Relaxed point defects in BaSO4 (Pnma)

Each is one defect in a periodic cell, named by the atoms that it adds and removes. Nearby atoms may have rearranged, and its site needn't be the most stable one. Unless it was free, the lattice is the bulk crystal's, which may come from another functional.

One O vacancy (Ba16O63S16), relaxed in r2SCAN:
95
Lattice="-8.9052 0 7.1762 8.9052 0 7.1762 0 10.9078 -21.5286" pbc="T T T"
O -0.693 10.76 -20.153
Ba -1.634 9.561 -15.468
O 2.876 9.645 -14.027
O -3.68 9.514 -13.597
O 5.269 9.52 -13.503
O -0.723 8.355 -12.979
S -5.014 9.52 -12.99
S 3.904 9.573 -12.965
O -0.759 10.767 -12.989
O -5.173 8.309 -12.129
O 3.666 8.363 -12.126
S -0.58 9.567 -12.12
O -5.164 10.719 -12.116
O 3.754 10.774 -12.093
O -8.109 9.532 -11.525
O 0.767 9.596 -11.533
O -1.649 9.557 -11.1
O 7.288 9.56 -11.098
O 1.632 6.841 -10.401
O -0.785 6.807 -10.017
Ba -6.083 9.46 -9.657
Ba 2.801 9.549 -9.622
S 0.543 6.835 -9.397
O -3.708 8.006 -9.427
O 5.166 8.038 -9.401
O 0.709 5.635 -8.522
S -3.88 6.813 -8.547
S 5.026 6.821 -8.547
O -8.196 8 -8.522
O 0.68 8.044 -8.537
Ba -1.691 9.622 -8.289
O -5.223 6.843 -7.949
O 3.682 6.792 -7.949
O -2.806 6.812 -7.532
O 6.099 6.823 -7.532
O 2.806 9.527 -6.819
Ba -7.282 6.807 -6.053
Ba 1.623 6.827 -6.053
O -0.723 5.28 -5.802
O -0.721 8.35 -5.812
O -5.173 5.325 -4.953
O 3.666 5.272 -4.95
S -0.58 4.068 -4.943
S -0.547 9.549 -4.942
Ba -2.815 6.846 -4.726
Ba 6.09 6.789 -4.726
O 0.767 4.039 -4.357
O -1.649 4.077 -3.923
O 1.632 6.793 -3.225
O -0.785 6.828 -2.84
Ba -6.083 4.175 -2.481
Ba 2.801 4.086 -2.446
O -3.708 5.629 -2.251
S 0.579 1.363 -2.196
O 5.166 5.597 -2.225
S 0.543 6.8 -2.221
O 0.68 5.591 -1.36
O 0.723 2.568 -1.33
Ba -1.691 4.013 -1.113
Ba 7.271 4.074 -1.115
O -2.775 1.363 -0.321
O -6.029 3.99 0.325
O 2.806 4.108 0.357
O -3.636 4.114 0.849
O 5.226 4.12 0.755
Ba 1.662 1.363 1.157
O -0.693 2.875 1.376
O 8.147 2.867 1.364
S -5.001 4.062 1.387
S 3.892 4.115 1.362
O -0.721 5.285 1.364
O 3.741 2.915 2.237
S -0.547 4.086 2.234
O -5.151 2.86 2.26
Ba -2.769 1.363 2.485
Ba 6.051 1.363 2.562
O 0.796 4.103 2.828
O -1.617 4.075 3.254
O -7.232 1.363 3.982
O 1.711 1.363 3.995
O -0.71 1.363 4.406
O 8.158 1.363 4.351
O -3.727 0.159 4.97
S 0.631 1.363 5.006
O -3.727 2.568 4.97
O 5.042 0.155 5.054
O 5.042 2.572 5.054
S -3.891 1.363 5.838
O 0.792 0.159 5.874
O 0.792 2.568 5.874
S 4.872 1.363 5.989
O -5.237 1.363 6.426
O -2.825 1.363 6.861
Ba 1.607 1.363 8.384
O 0.723 0.159 13.022
